Relaxed point defects in B7N7C2 (Cm)

Each is one defect in a periodic cell, named by the atoms that it adds and removes. Nearby atoms may have rearranged, and its site needn't be the most stable one. Unless it was free, the lattice is the bulk crystal's, which may come from another functional.

One interstitial B atom (B71C20N70, charge -1), loosely relaxed in r2SCAN+rVV10:
161
Lattice="5.7629 0 6.5202 2.8814 12.4766 3.2601 -11.5445 0 6.5357" pbc="T T T"
N 2.129 1.25 3.243
B 0.75 3.763 3.231
N 2.184 3.758 3.21
N 0.016 4.995 3.226
B 0.734 6.246 3.204
N 2.176 6.245 3.17
N -0.004 7.478 3.217
B 0.73 8.729 3.226
N 2.15 8.717 3.207
C -1.377 0.018 3.309
C 0.025 0.03 3.276
B -3.625 1.22 3.291
C -2.106 1.231 3.306
C 0.711 1.238 3.266
C -1.405 2.449 3.275
C -0.001 2.458 3.261
N -2.124 3.678 3.265
B -1.417 4.953 3.256
B 2.89 9.99 3.583
B 3.07 10.275 5.245
C 3.594 11.223 6.348
N 5.015 1.245 6.402
B -9.412 1.21 6.464
C -7.887 1.218 6.451
C -5.057 1.235 6.496
N -3.654 1.245 6.529
B 3.577 1.237 6.454
C -7.19 2.426 6.476
C -5.77 2.443 6.489
B -2.904 2.499 6.54
B 1.418 2.489 6.532
N 2.857 2.488 6.491
N -7.898 3.66 6.485
N 0.703 3.745 6.547
B 3.591 3.724 6.498
N 5.035 3.727 6.48
B -5.027 3.756 6.51
N -3.593 3.754 6.524
B -7.197 4.943 6.5
N -5.76 4.988 6.504
B -2.876 5.003 6.533
N -1.44 5 6.543
B 1.433 4.993 6.548
N 2.874 4.973 6.526
B -5.046 6.24 6.517
N -3.601 6.246 6.525
N 5.055 6.207 6.522
N -5.774 7.477 6.51
B -2.879 7.496 6.54
B -5.062 8.731 6.523
N -3.617 8.73 6.531
B -2.901 9.98 6.543
N -3.631 11.218 6.515
B -0.745 11.233 6.545
N -1.481 12.466 6.54
B 5.735 12.461 6.535
B -0.749 1.238 6.569
N 0.69 1.243 6.563
N -1.467 2.489 6.568
B -0.736 3.739 6.552
B -0.716 6.249 6.559
B 3.61 6.205 6.562
N 0.723 6.258 6.575
N -1.431 7.5 6.561
B 1.461 7.5 6.638
N 5.064 8.697 6.585
B -0.718 8.759 6.59
N -1.458 9.981 6.558
B 5.763 9.966 6.574
C 0.77 11.229 6.578
N 5.039 11.211 6.559
N 2.893 7.446 6.657
B 3.63 8.675 6.712
N 0.743 8.779 6.667
C 1.431 10.012 6.706
C 2.87 9.97 6.809
N -7.197 9.979 9.629
B -6.518 11.224 9.648
N 7.885 11.238 9.638
B -8.644 5.006 9.732
N -7.204 5.005 9.743
B -6.485 6.262 9.741
N -5.037 6.263 9.74
B -8.655 7.511 9.721
N -7.191 7.506 9.73
B -4.302 7.512 9.73
B -6.469 8.774 9.669
N -4.995 8.792 9.673
C -4.3 10.026 9.687
C -2.881 10.016 9.735
C -4.993 11.239 9.652
B 6.47 11.228 9.704
N -7.259 12.463 9.704
C -4.273 12.467 9.699
C -2.849 12.464 9.733
N 5.729 12.474 9.709
B -6.518 1.238 9.801
N -5.073 1.244 9.796
B -2.187 1.237 9.791
N -0.747 1.238 9.781
B -8.677 2.496 9.767
N -7.232 2.491 9.781
B -4.35 2.492 9.786
N -2.906 2.487 9.777
B -0.015 2.476 9.799
N 1.428 2.473 9.799
B -6.507 3.743 9.768
N -5.063 3.748 9.773
B -2.176 3.727 9.784
N -0.731 3.726 9.791
B 2.181 3.694 9.796
B -4.335 4.998 9.766
N -2.889 4.979 9.771
B 0.01 4.959 9.8
N 1.458 4.952 9.8
B -2.157 6.216 9.782
N -0.712 6.209 9.798
B 2.172 6.204 9.812
N 3.609 6.199 9.796
N -2.865 7.468 9.761
B 0.014 7.453 9.818
N 1.45 7.456 9.827
B 4.324 7.463 9.796
B -2.136 8.703 9.775
N -0.704 8.701 9.809
B 2.157 8.716 9.85
N 3.594 8.711 9.845
B -0.015 9.957 9.828
B 4.313 9.97 9.822
N 5.745 9.973 9.783
C -2.166 11.22 9.753
N -0.764 11.213 9.799
B 2.139 11.218 9.85
N 3.577 11.219 9.837
B -0.039 12.468 9.811
N 1.4 12.466 9.848
B 4.297 12.469 9.79
N 1.422 9.967 9.865
B -5.797 2.475 12.994
N -4.351 2.471 12.995
B -3.601 3.688 13.008
N -4.317 4.949 13.011
B -5.768 4.959 13.029
B -3.606 6.203 13.025
N -2.163 6.193 13.018
N -4.324 7.454 13.035
B -1.456 7.46 13.035
N -2.177 8.709 13.043
N -0.023 9.972 13.032
B 0.692 11.222 13.049
N -0.031 12.469 13.035
B -5.762 7.454 13.068
B -3.618 8.716 13.074
N -4.344 9.964 13.098
B -1.468 9.968 13.061
B -3.633 11.219 13.094
N -2.19 11.218 13.059
N -4.364 12.469 13.084
B -1.474 12.467 13.058
B 2.847 12.466 13.051
B -2.943 12.46 16.197

One interstitial B atom (B71C20N70, charge -3), loosely relaxed in r2SCAN+rVV10:
161
Lattice="5.7629 0 6.5202 2.8814 12.4766 3.2601 -11.5445 0 6.5357" pbc="T T T"
C -1.422 0.008 3.171
C 0.016 0.006 3.17
B -3.635 1.239 3.197
C -2.132 1.25 3.164
C 0.682 1.214 3.181
N 2.115 1.243 3.224
C -1.424 2.453 3.162
C -0.016 2.461 3.169
B 2.848 2.487 3.235
N -2.137 3.694 3.17
B 0.731 3.753 3.192
N 2.175 3.76 3.206
B -1.428 4.964 3.204
N 0.005 4.998 3.205
N 2.166 6.253 3.24
N -4.368 0.008 3.25
B 0.72 6.251 3.251
N -0.011 7.483 3.311
B 2.878 7.519 3.379
B 0.723 8.734 3.424
B 2.83 12.449 3.383
N 2.144 8.72 3.508
N 2.128 11.229 3.49
B 2.867 9.981 3.999
C 2.874 10.006 5.664
C 0.754 11.269 6.447
C -7.893 1.217 6.5
C -5.062 1.233 6.471
N -3.659 1.243 6.472
B -0.751 1.233 6.508
N 0.685 1.237 6.533
B 3.572 1.228 6.534
N 5.01 1.236 6.509
C -7.196 2.424 6.484
C -5.775 2.442 6.463
B -2.905 2.494 6.458
N -1.47 2.486 6.481
B 1.417 2.481 6.489
N 2.855 2.484 6.479
B 5.737 2.469 6.511
N -7.899 3.661 6.494
B -0.735 3.736 6.466
N 0.701 3.736 6.475
B 3.585 3.724 6.472
N 5.032 3.722 6.471
B -5.028 3.753 6.467
N -3.596 3.751 6.454
B -7.196 4.943 6.511
N -5.758 4.987 6.492
B -2.874 5.001 6.473
N -1.443 4.995 6.469
B 1.432 4.989 6.462
N 2.871 4.969 6.457
B -5.042 6.24 6.521
N -3.599 6.245 6.506
N 0.717 6.242 6.464
B 3.598 6.226 6.465
N 5.058 6.203 6.487
B -0.714 6.251 6.482
N 2.886 7.442 6.462
B -2.87 7.5 6.536
N -1.429 7.5 6.521
B 1.46 7.503 6.466
N 5.089 8.693 6.473
B -0.687 8.768 6.513
N 0.746 8.763 6.471
C 1.537 10.026 6.514
B 5.753 9.955 6.513
B -0.723 11.247 6.504
C 3.548 11.168 6.501
N 5.022 11.203 6.48
B 5.714 12.447 6.51
B -9.42 1.209 6.555
N -5.772 7.476 6.559
B -5.055 8.731 6.589
N -3.616 8.731 6.583
B 3.602 8.75 6.571
B -2.886 9.984 6.582
N -1.463 9.985 6.559
N -3.634 11.226 6.573
B 2.873 10.005 7.316
B -0.025 2.487 9.738
N 1.408 2.497 9.709
N -0.744 3.738 9.728
B 2.171 3.709 9.698
B 0.002 4.971 9.723
N 1.446 4.968 9.713
N -0.722 6.22 9.74
C -2.856 12.464 9.746
B -6.531 1.236 9.831
N -5.08 1.245 9.834
B -2.194 1.243 9.8
N -0.758 1.247 9.765
N -7.243 2.49 9.802
B -4.36 2.494 9.802
N -2.915 2.495 9.772
B -6.522 3.743 9.795
B -2.185 3.737 9.751
N -5.073 3.751 9.787
B -8.661 5.009 9.769
N -7.216 5.006 9.782
B -4.349 5.004 9.778
N -2.902 4.987 9.75
B -2.166 6.224 9.752
B 2.165 6.22 9.751
N 3.599 6.211 9.777
B -6.502 6.266 9.824
N -5.052 6.267 9.787
B -4.317 7.518 9.788
N -2.878 7.473 9.766
B 0.01 7.464 9.766
N 1.441 7.468 9.786
B -2.143 8.707 9.782
N -0.714 8.708 9.794
N -5.013 8.794 9.8
C -4.314 10.026 9.787
C -2.894 10.015 9.781
B -0.019 9.963 9.828
C -5.009 11.238 9.78
C -2.177 11.217 9.773
N -0.776 11.215 9.802
C -4.283 12.464 9.758
B -0.043 12.464 9.765
N 1.392 12.466 9.815
N 5.727 12.467 9.826
N -7.2 7.51 9.892
B 4.314 7.476 9.862
B 2.156 8.726 9.872
B -6.491 8.786 9.923
N 1.408 9.972 9.924
B -6.535 11.221 9.904
B 2.134 11.219 9.885
N -7.264 12.466 9.893
B 4.295 12.461 9.852
N 3.584 8.708 10.007
N -7.216 9.987 10.036
B 4.305 9.965 9.956
N 5.736 9.972 9.961
N 3.568 11.219 9.951
B 6.472 11.223 9.958
N -4.355 2.469 13.035
B -3.607 3.686 13.031
N -4.316 4.946 13.027
B -5.777 4.963 13.027
B -5.769 7.467 13.032
B -3.608 6.203 13.055
N -2.16 6.191 13.054
N -4.314 7.451 13.055
B -1.453 7.459 13.091
B -3.621 8.715 13.105
N -2.173 8.708 13.116
N -4.339 9.965 13.096
B -1.468 9.969 13.143
N -0.025 9.972 13.126
B -3.64 11.217 13.126
N -2.19 11.22 13.138
B 0.695 11.223 13.119
N -4.371 12.466 13.096
B -1.476 12.469 13.12
N -0.033 12.473 13.09
B 2.852 12.474 13.055

One interstitial B atom (B71C20N70, charge +2, atomic moments summing to 0.6 μB), loosely relaxed in r2SCAN+rVV10:
161
Lattice="5.7629 0 6.5202 2.8814 12.4766 3.2601 -11.5445 0 6.5357" pbc="T T T"
N -4.385 0 3.071
C -1.337 0 3.117
C 0.076 0 3.094
B -3.671 1.227 3.201
C 0.736 1.249 3.17
N 2.113 1.261 3.191
B 2.861 9.988 3.249
N 2.126 11.23 3.223
C -0.004 2.458 3.259
B 0.751 3.78 3.283
N 2.175 3.77 3.266
B -1.415 4.964 3.349
N 0.013 5.001 3.327
B 2.9 5.021 3.291
B 0.73 6.258 3.321
N 2.169 6.259 3.307
N -0.011 7.489 3.32
B 2.893 7.509 3.293
B 0.708 8.737 3.288
N 2.147 8.741 3.283
C -2.126 1.202 3.393
C -1.401 2.465 3.357
N -2.115 3.659 3.37
B -2.044 0.001 4.612
N -1.484 0.001 6.059
B -3.006 0.001 6.317
B 1.416 0.001 6.43
B -0.731 1.298 6.362
N 0.686 1.253 6.425
C 3.618 11.228 6.432
N -10.151 0.001 6.485
C -7.175 -0.001 6.463
C -5.753 0.001 6.464
N 2.847 0.001 6.451
B -9.418 1.233 6.484
C -7.899 1.228 6.475
N 5.008 1.248 6.484
C -5.084 1.253 6.488
N -3.677 1.267 6.475
B 3.574 1.251 6.483
C -7.208 2.442 6.505
C -5.789 2.459 6.513
B -2.924 2.522 6.523
N -1.475 2.499 6.491
B 1.419 2.512 6.513
N 2.854 2.498 6.524
B 5.742 2.49 6.511
N -7.904 3.674 6.532
N 5.029 3.737 6.547
B -5.072 8.741 6.544
N -3.623 8.744 6.541
B 3.633 8.698 6.549
N 5.057 8.708 6.529
B -2.921 9.991 6.494
N -1.464 10.001 6.523
C 2.877 10.021 6.523
N 4.995 11.219 6.453
B -0.79 11.25 6.462
B 3.59 3.741 6.553
B -5.039 3.772 6.561
N -3.601 3.771 6.569
B -0.738 3.764 6.566
N 0.7 3.758 6.559
B -7.202 4.959 6.562
N -5.765 5.003 6.575
B -2.88 5.023 6.602
N -1.44 5.018 6.604
B 1.433 5.011 6.591
N 2.871 4.989 6.587
B 5.775 4.97 6.556
B 3.612 6.221 6.586
N 5.051 6.219 6.571
B -5.052 6.256 6.589
N -3.603 6.262 6.601
B -0.716 6.269 6.62
N 0.725 6.277 6.612
N -5.783 7.491 6.57
B -2.883 7.512 6.594
N -1.425 7.526 6.616
B 1.468 7.514 6.614
N 2.895 7.478 6.593
B 5.782 7.457 6.554
B -0.717 8.78 6.604
N 0.766 8.818 6.636
C 1.48 10.012 6.621
C 0.755 11.275 6.654
B -0.064 0.001 9.636
B 2.15 11.181 9.622
B -8.691 0.002 9.726
N -2.925 0.001 9.709
B -2.208 1.249 9.727
N -0.764 1.249 9.662
B -6.537 11.245 9.743
C -5.018 11.248 9.734
C -2.202 11.225 9.748
N -0.795 11.212 9.736
N 3.567 11.226 9.685
B 6.455 11.227 9.741
N -7.265 0.001 9.772
B -4.367 0.001 9.767
B -6.525 1.251 9.787
N -5.088 1.251 9.79
B -8.67 2.526 9.779
N -7.243 2.501 9.807
B -4.362 2.502 9.796
N -2.92 2.497 9.765
B -0.039 2.487 9.754
N 1.418 2.476 9.781
B -2.19 3.737 9.805
N -0.741 3.734 9.802
B -6.509 3.756 9.82
N -5.072 3.757 9.82
N -7.213 5.014 9.827
B -4.344 5.008 9.831
N -2.901 4.987 9.83
B -2.17 6.223 9.85
B -6.491 6.267 9.828
N -5.052 6.273 9.828
N -7.205 7.518 9.82
B -4.319 7.519 9.822
N -2.882 7.476 9.836
B 4.313 7.468 9.846
B -2.156 8.706 9.822
N -0.718 8.708 9.831
B 2.143 8.714 9.825
N 3.581 8.721 9.815
B -6.487 8.775 9.795
N -5.023 8.803 9.791
N -7.243 9.994 9.777
C -4.325 10.035 9.764
C -2.906 10.02 9.773
B -0.042 9.958 9.785
N 1.407 9.979 9.751
B 4.3 9.967 9.77
N 5.735 9.981 9.78
B 2.165 3.698 9.861
B -0.001 4.966 9.854
N 1.457 4.951 9.874
N -0.721 6.216 9.861
B 2.166 6.208 9.878
N 3.606 6.201 9.868
B 0.002 7.456 9.862
N 1.442 7.46 9.861
N 2.117 11.229 12.922
B -5.82 0.001 13.006
N -4.361 2.483 13.039
B -5.789 9.953 13.042
N -0.038 9.982 13.025
B -3.644 11.228 13.047
N -2.206 11.228 13.049
B 0.673 11.229 12.987
B -3.605 3.702 13.056
N -4.323 4.959 13.082
B -3.61 6.211 13.089
N -2.171 6.206 13.088
N -4.331 7.464 13.087
B -1.463 7.47 13.091
B -3.628 8.722 13.081
N -2.191 8.722 13.079
N -4.362 9.977 13.067
B -1.481 9.977 13.056

One interstitial B atom (B71C20N70, charge -2, atomic moments summing to 0.6 μB), loosely relaxed in r2SCAN+rVV10:
161
Lattice="5.7629 0 6.5202 2.8814 12.4766 3.2601 -11.5445 0 6.5357" pbc="T T T"
N 2.125 1.248 3.246
C -0.007 2.46 3.243
N -2.129 3.684 3.246
B 0.743 3.756 3.226
N 2.181 3.754 3.215
B -1.423 4.956 3.243
N 0.011 4.993 3.223
B 0.729 6.244 3.206
N 2.172 6.238 3.175
N -0.009 7.474 3.22
B 0.728 8.725 3.241
N 2.147 8.711 3.234
N 2.127 11.23 3.21
N -4.358 -0.001 3.261
C -1.392 0.016 3.284
C 0.027 0.019 3.281
B -3.624 1.231 3.261
C -2.114 1.239 3.273
C 0.7 1.227 3.258
C -1.411 2.451 3.252
B 2.868 9.972 3.701
B 2.89 10.138 5.419
N 5.017 1.243 6.428
C 3.567 11.193 6.411
B -9.412 1.21 6.49
C -7.885 1.217 6.464
C -5.056 1.235 6.488
N -3.653 1.245 6.514
B 3.579 1.235 6.472
C -7.191 2.427 6.477
C -5.771 2.442 6.483
B -2.9 2.498 6.523
B 1.423 2.486 6.527
N 2.861 2.489 6.491
N -7.893 3.664 6.488
B -0.731 3.738 6.537
N 0.707 3.742 6.538
B 3.594 3.727 6.496
N 5.038 3.728 6.479
B -5.023 3.753 6.502
N -3.591 3.753 6.511
B -7.191 4.946 6.504
N -5.753 4.988 6.502
B -2.869 5.002 6.519
N -1.435 4.998 6.526
B 1.439 4.991 6.526
N 2.879 4.975 6.51
B -5.038 6.241 6.515
N -3.593 6.246 6.516
B 3.61 6.22 6.528
N 5.061 6.208 6.514
B -0.709 6.251 6.526
N 0.726 6.25 6.532
N -5.768 7.477 6.517
B -2.866 7.498 6.524
N -1.42 7.502 6.527
B -5.052 8.731 6.53
N -3.609 8.73 6.527
B -0.69 8.765 6.526
B -2.886 9.981 6.529
N -1.452 9.983 6.52
C 1.5 10.022 6.544
B 5.76 9.967 6.541
N -3.625 11.22 6.516
B -0.726 11.24 6.51
N 5.029 11.21 6.512
C 0.771 11.255 6.533
B 5.727 12.456 6.52
B -0.744 1.237 6.555
N 0.693 1.242 6.559
N -1.464 2.488 6.554
B 1.465 7.502 6.55
N 2.895 7.451 6.572
B 3.626 8.71 6.627
N 5.082 8.699 6.562
N 0.759 8.772 6.55
C 2.896 9.982 7.011
B -8.648 5 9.739
N -7.205 5.002 9.75
B -8.662 7.507 9.749
B -4.308 7.515 9.743
B -6.48 8.778 9.75
N -5.003 8.793 9.709
C -4.302 10.025 9.712
C -2.883 10.017 9.738
B -6.528 11.222 9.736
C -5.001 11.235 9.691
C -2.171 11.222 9.749
C -4.278 12.462 9.713
C -2.853 12.467 9.73
N 5.733 12.472 9.725
B 8.598 12.451 9.728
B -6.519 1.234 9.805
N -5.07 1.242 9.804
B -2.183 1.238 9.792
N -0.744 1.242 9.774
B -8.68 2.489 9.773
N -7.231 2.488 9.786
B -4.348 2.49 9.79
N -2.903 2.489 9.777
B -0.016 2.484 9.783
N 1.422 2.484 9.775
B -6.509 3.741 9.774
N -5.062 3.746 9.777
B -2.177 3.731 9.778
N -0.734 3.734 9.778
B 2.178 3.702 9.772
B -4.338 4.999 9.77
N -2.892 4.983 9.768
B 0.009 4.967 9.78
N 1.455 4.961 9.778
B -2.159 6.22 9.772
N -0.714 6.217 9.779
B 2.171 6.212 9.79
N 3.606 6.204 9.787
B -6.49 6.262 9.762
N -5.041 6.264 9.752
N -7.196 7.504 9.769
N -2.869 7.47 9.756
B 0.015 7.46 9.791
N 1.448 7.463 9.804
B 4.319 7.469 9.799
B -2.137 8.705 9.765
N -0.706 8.707 9.79
B 2.158 8.724 9.837
N -7.208 9.981 9.774
B -0.014 9.962 9.808
B 4.314 9.972 9.835
N 5.745 9.969 9.8
N -0.77 11.215 9.789
B 2.141 11.221 9.841
B 6.475 11.223 9.755
N -7.261 12.466 9.765
B -0.039 12.466 9.791
N 1.398 12.469 9.835
B 4.302 12.467 9.797
N 3.592 8.715 9.871
N 1.419 9.972 9.859
N 3.577 11.222 9.853
B -5.798 2.474 13.009
N -4.35 2.471 13.004
B -3.599 3.688 13.015
N -4.311 4.949 13.017
B -5.767 4.964 13.031
B -3.603 6.205 13.033
N -2.158 6.194 13.026
N -4.316 7.454 13.038
B -1.45 7.462 13.046
N -0.018 9.97 13.048
N -0.025 12.469 13.045
B 2.856 12.468 13.042
B -5.761 7.463 13.062
B -3.616 8.718 13.075
N -2.172 8.709 13.055
N -4.339 9.965 13.077
B -1.463 9.969 13.076
B -3.633 11.217 13.089
N -2.186 11.218 13.072
B 0.7 11.221 13.059
N -4.364 12.466 13.075
B -1.469 12.466 13.07

One interstitial C atom (B70C21N70, charge +2), loosely relaxed in r2SCAN+rVV10:
161
Lattice="5.7629 0 6.5202 2.8814 12.4766 3.2601 -11.5445 0 6.5357" pbc="T T T"
C 0.06 0.042 3.195
C 0.747 1.282 3.158
N 2.129 1.281 3.178
C -1.387 2.47 3.212
C 0.018 2.482 3.169
N -2.102 3.672 3.241
B 0.769 3.796 3.202
N 2.194 3.787 3.207
B -1.398 4.963 3.249
N 0.03 5.016 3.238
C -1.362 0.054 3.276
B -3.625 1.224 3.344
C -2.089 1.229 3.266
B 0.747 6.267 3.266
N 2.186 6.272 3.266
N 0.002 7.498 3.286
B 0.719 8.746 3.305
N 2.16 8.752 3.308
B 2.875 9.998 3.297
N 2.138 11.236 3.303
N 0.735 8.763 6.426
N -10.14 0.007 6.532
C -7.165 0.005 6.504
C -5.741 0.004 6.501
B -2.926 0.012 6.499
N -1.494 0.013 6.505
B 5.735 0.01 6.525
B -9.403 1.237 6.502
C -7.885 1.236 6.498
C -5.06 1.25 6.514
N -3.657 1.258 6.539
B 3.584 1.256 6.54
N 5.02 1.255 6.503
C -7.192 2.448 6.498
C -5.773 2.455 6.509
B 1.42 2.501 6.549
N 2.862 2.502 6.523
N -7.899 3.678 6.499
B 3.595 3.743 6.506
N 5.036 3.743 6.494
B -5.031 3.772 6.523
N -3.598 3.769 6.534
N 0.705 3.754 6.539
B -7.197 4.961 6.509
N -5.762 5.005 6.509
B -2.88 5.016 6.52
N -1.441 5.013 6.507
B 1.434 4.997 6.517
N 2.875 4.995 6.513
B -5.052 6.256 6.508
N -3.605 6.26 6.497
B -0.721 6.256 6.481
N 0.723 6.263 6.486
N -5.783 7.494 6.497
B -2.89 7.505 6.492
N -1.436 7.511 6.468
B 1.457 7.488 6.508
B -5.07 8.744 6.503
N -3.62 8.745 6.49
B -0.735 8.758 6.497
C 1.425 9.957 6.494
N 4.98 11.249 6.542
B 1.421 0.009 6.574
N 2.86 0.007 6.578
B -0.753 1.258 6.572
N 0.692 1.253 6.567
B -2.908 2.517 6.562
N -1.468 2.504 6.585
B -0.737 3.753 6.552
B 3.613 6.223 6.559
N 5.051 6.228 6.553
N 2.888 7.486 6.629
B 5.776 7.466 6.579
B -2.912 9.992 6.562
N -1.45 9.994 6.618
B 5.749 9.965 6.605
N -3.632 11.229 6.555
C 3.631 11.303 6.563
B -2.921 12.473 6.595
N 5.041 8.725 6.664
N -1.471 12.467 6.673
B 3.624 8.696 6.771
B -0.766 11.239 6.755
C 0.817 11.243 6.835
C 2.846 10.062 6.874
C 1.782 10.575 7.969
N 1.397 9.924 9.267
B 2.175 11.309 9.446
B 2.175 8.655 9.61
B -0.084 9.953 9.592
B -8.652 2.544 9.742
N 1.453 7.446 9.734
N -0.711 8.705 9.737
N 3.589 8.722 9.714
C -2.185 11.235 9.747
N -0.771 11.216 9.678
B -8.681 0.036 9.762
N -7.259 0.015 9.803
B -4.358 0.007 9.807
N -2.916 0.003 9.787
B -2.188 1.247 9.806
N -0.743 1.243 9.809
B -6.511 1.264 9.795
N -5.075 1.258 9.809
N -7.226 2.513 9.783
B -4.343 2.506 9.798
N -2.901 2.498 9.79
B -0.015 2.48 9.828
N 1.439 2.467 9.825
B -2.172 3.737 9.799
N -0.724 3.73 9.805
B 2.185 3.689 9.798
B -6.491 3.766 9.784
N -5.054 3.762 9.791
N 1.472 4.945 9.798
B -8.627 5.034 9.776
N -7.195 5.025 9.78
B -4.328 5.011 9.794
N -2.885 4.989 9.792
B 0.015 4.958 9.803
B -2.155 6.221 9.8
N -0.705 6.214 9.788
B 2.184 6.189 9.786
N 3.621 6.204 9.778
B -6.473 6.273 9.793
N -5.036 6.278 9.793
B 0.009 7.446 9.754
B -8.636 7.519 9.817
N -7.189 7.526 9.81
B -4.306 7.523 9.801
N -2.869 7.475 9.805
B 4.331 7.464 9.782
B -2.155 8.707 9.788
B -6.474 8.782 9.811
N -5.011 8.807 9.799
N -7.228 10.003 9.829
C -4.309 10.037 9.783
C -2.889 10.027 9.765
B 4.309 9.991 9.789
N 5.745 9.987 9.843
C -5.002 11.249 9.775
N 3.589 11.231 9.773
B 6.465 11.24 9.838
B -6.521 11.255 9.792
B -5.791 2.495 13.026
N -4.349 2.487 13.017
B -3.599 3.707 13.019
B -5.766 4.974 13.045
N -4.319 4.968 13.031
B -3.609 6.219 13.045
N -2.17 6.211 13.033
B -1.464 7.476 13.04
N -0.035 9.986 13.021
N -4.338 7.475 13.072
B -3.632 8.731 13.084
N -2.194 8.729 13.056
N -4.374 9.989 13.108
B -1.479 9.984 13.053
B -3.643 11.24 13.079
N -2.206 11.234 13.074
B 0.685 11.235 13.058

One interstitial C atom (B70C21N70, charge -2), relaxed in r2SCAN+rVV10:
161
Lattice="5.7629 0 6.5202 2.8814 12.4766 3.2601 -11.5445 0 6.5357" pbc="T T T"
C 0.708 1.205 3.149
N -4.37 0.004 3.226
B -3.623 1.226 3.214
C -2.105 1.226 3.191
N 2.126 1.238 3.192
C -1.405 2.438 3.178
C 0.003 2.441 3.178
N -2.121 3.676 3.196
B 0.749 3.751 3.204
N 2.184 3.755 3.2
B -1.414 4.953 3.219
N 0.018 4.99 3.225
N 2.175 6.247 3.237
B 0.733 6.249 3.255
N -0.004 7.48 3.293
B 2.884 7.521 3.312
N 2.125 11.249 3.347
B 0.729 8.737 3.354
N 2.147 8.726 3.4
B 2.889 10.004 3.796
C 3.305 10.018 5.36
C 3.62 11.133 6.321
B 3.611 6.258 6.447
N 2.902 7.491 6.379
B 3.652 8.8 6.387
C 2.917 12.455 6.362
N -10.143 0.001 6.507
B -2.918 -0.001 6.508
N -1.48 0.001 6.536
B 1.422 0.001 6.531
N 2.853 0.011 6.517
B -9.412 1.222 6.486
C -7.885 1.227 6.454
C -5.053 1.243 6.474
B -0.743 1.248 6.511
N -3.649 1.255 6.489
N 0.694 1.255 6.515
B 3.579 1.253 6.497
N 5.016 1.259 6.458
C -7.19 2.436 6.472
C -5.769 2.45 6.472
B -2.897 2.509 6.495
N -1.461 2.5 6.511
B 1.423 2.504 6.494
N 2.861 2.508 6.479
N -7.893 3.672 6.493
N 5.038 3.745 6.466
B -5.022 3.762 6.49
N -3.589 3.763 6.492
B -0.728 3.752 6.504
N 0.709 3.761 6.498
B 3.594 3.751 6.476
B -7.189 4.952 6.515
N -5.752 4.995 6.5
B -2.867 5.012 6.507
N -1.432 5.012 6.513
B 1.442 5.015 6.49
N 2.88 5.001 6.472
B -5.039 6.247 6.516
N 5.064 6.229 6.502
N -3.595 6.252 6.512
B -0.706 6.267 6.526
N 0.731 6.277 6.516
N -5.767 7.483 6.527
B -2.874 7.505 6.528
N -1.431 7.511 6.539
B 1.485 7.528 6.511
B -5.056 8.738 6.536
N -3.616 8.737 6.532
B -2.902 9.989 6.538
N -3.632 11.231 6.505
B -0.747 11.246 6.51
C 0.743 11.251 6.528
C 1.5 12.472 6.451
B 5.791 7.484 6.625
B -0.717 8.774 6.57
N 0.732 8.793 6.636
N -1.469 9.992 6.554
B 5.737 12.451 6.587
N 5.106 8.709 6.722
C 1.414 10.035 6.694
B 5.785 9.96 6.73
N 5.048 11.21 6.682
C 2.809 9.996 6.893
N -0.75 1.251 9.749
N 1.428 2.483 9.74
B 2.184 3.7 9.734
B -6.486 8.794 9.749
N -5.006 8.802 9.715
N -7.217 9.998 9.722
C -4.304 10.034 9.716
C -2.884 10.025 9.748
B -6.529 11.233 9.709
C -5 11.246 9.68
C -2.169 11.229 9.75
C -4.276 12.473 9.706
C -2.85 12.475 9.725
B -4.348 0.001 9.826
N -2.906 0.002 9.776
B -0.035 0.002 9.759
B -6.517 1.243 9.835
B -2.188 1.25 9.776
N -5.07 1.252 9.817
B -8.68 2.488 9.751
N -7.233 2.495 9.793
B -4.35 2.501 9.792
N -2.905 2.501 9.766
B -0.014 2.487 9.758
B -6.509 3.749 9.786
B -2.174 3.74 9.769
N -0.729 3.738 9.761
N -5.062 3.758 9.784
B -8.646 5.009 9.762
N -7.205 5.011 9.773
B -4.338 5.011 9.777
N -2.891 4.991 9.769
B 0.013 4.971 9.765
N 1.461 4.961 9.753
B -2.156 6.227 9.777
N -0.71 6.222 9.776
B 2.177 6.214 9.765
N 3.612 6.203 9.766
B -6.492 6.275 9.788
N -5.042 6.275 9.764
N -7.195 7.519 9.808
B -4.308 7.525 9.757
N -2.868 7.478 9.771
B 0.018 7.466 9.788
N 1.452 7.465 9.788
B 4.324 7.473 9.802
B -2.137 8.713 9.779
N -0.705 8.712 9.795
B 2.161 8.728 9.818
B -0.013 9.968 9.804
N 1.421 9.979 9.841
B 4.315 9.978 9.849
N -0.766 11.223 9.782
B 2.143 11.228 9.815
N 3.578 11.23 9.834
B 8.597 12.468 9.786
N 3.593 8.72 9.852
N 5.744 9.981 9.888
B 6.475 11.237 9.856
B -5.8 2.491 13.012
N -4.35 2.483 13.007
B -3.6 3.7 13.025
B -5.769 4.985 13.032
N -4.311 4.96 13.045
B -3.599 6.213 13.094
N -2.154 6.2 13.062
B -1.448 7.467 13.083
N -2.163 8.715 13.122
B -1.461 9.976 13.12
N -0.019 9.979 13.055
N -2.177 11.229 13.124
B 0.695 11.229 13.053
N -4.303 7.46 13.162
B -3.604 8.722 13.2
B -3.62 11.226 13.195
N -4.355 12.474 13.155
N -4.315 9.974 13.253
